Relaxed surfaces of RbAlTe2 (I4/mcm)

Miller indices refer to the conventional cell with roughly a = 9.1 Å, c = 6.8 Å. A slab's termination, or an adsorbate's site, needn't be the most stable one. Unless it was free, the lattice is the bulk crystal's, which may come from another functional.

A (101) slab (6 Al, 6 Rb and 12 Te atoms), relaxed in r2SCAN+rVV10:
24
Lattice="7.127 0 0 1.7098 6.9189 0 0 0 30.5446" pbc="T T F"
Te 6.228 6.39 7.721
Rb 1.07 0.764 7.908
Te 2.662 3.929 8.979
Al 5.146 4.585 8.986
Te 6.174 3.022 10.762
Rb 7.996 6.33 11.055
Al 3.55 2.77 11.196
Te 2.678 0.328 11.634
Te 2.703 3.907 13.422
Al 1.849 1.444 13.905
Rb 6.289 4.944 13.907
Te 6.386 1.217 14.398
Te 2.739 0.347 16.147
Al 0.149 0.12 16.639
Rb 4.546 3.539 16.638
Te 8.131 4.576 17.123
Te 6.447 1.236 18.911
Al 7.285 5.713 19.348
Rb 2.838 2.153 19.489
Te 4.661 5.461 19.783
Al 5.688 3.898 21.559
Te 8.173 4.554 21.565
Rb 0.928 0.8 22.636
Te 4.607 2.093 22.823

A (112) slab (8 Al, 8 Rb and 16 Te atoms), relaxed in r2SCAN+rVV10:
32
Lattice="7.127 0 0 0 12.4272 0 0 0 28.0736" pbc="T T F"
Rb 1.006 12.375 7.551
Te 4.474 11.013 7.822
Te 5.938 2.981 8.581
Al 3.425 9.957 9.765
Al 3.947 3.022 10.012
Te 0.93 9.436 10.077
Rb 6.441 6.154 10.325
Rb 6.253 0.058 10.871
Te 2.764 5.073 11.018
Te 2.66 1.047 11.067
Te 4.458 9.349 12.049
Al 1.843 3.104 12.551
Al 1.836 9.353 12.571
Te 6.386 3.129 13.031
Rb 4.598 6.206 13.94
Te 0.988 7.298 13.97
Rb 4.527 0.008 14.133
Te 1.01 11.342 14.104
Te 2.739 3.085 15.042
Al 0.154 3.109 15.523
Al 0.161 9.288 15.503
Te 4.667 9.292 16.025
Te 6.464 5.167 17.007
Te 6.361 1.14 17.056
Rb 2.871 6.156 17.203
Rb 2.684 0.06 17.749
Te 1.068 9.204 17.997
Al 5.178 3.192 18.062
Al 5.7 8.684 18.309
Te 3.187 3.233 19.492
Te 4.651 7.628 20.252
Rb 0.992 6.265 20.523
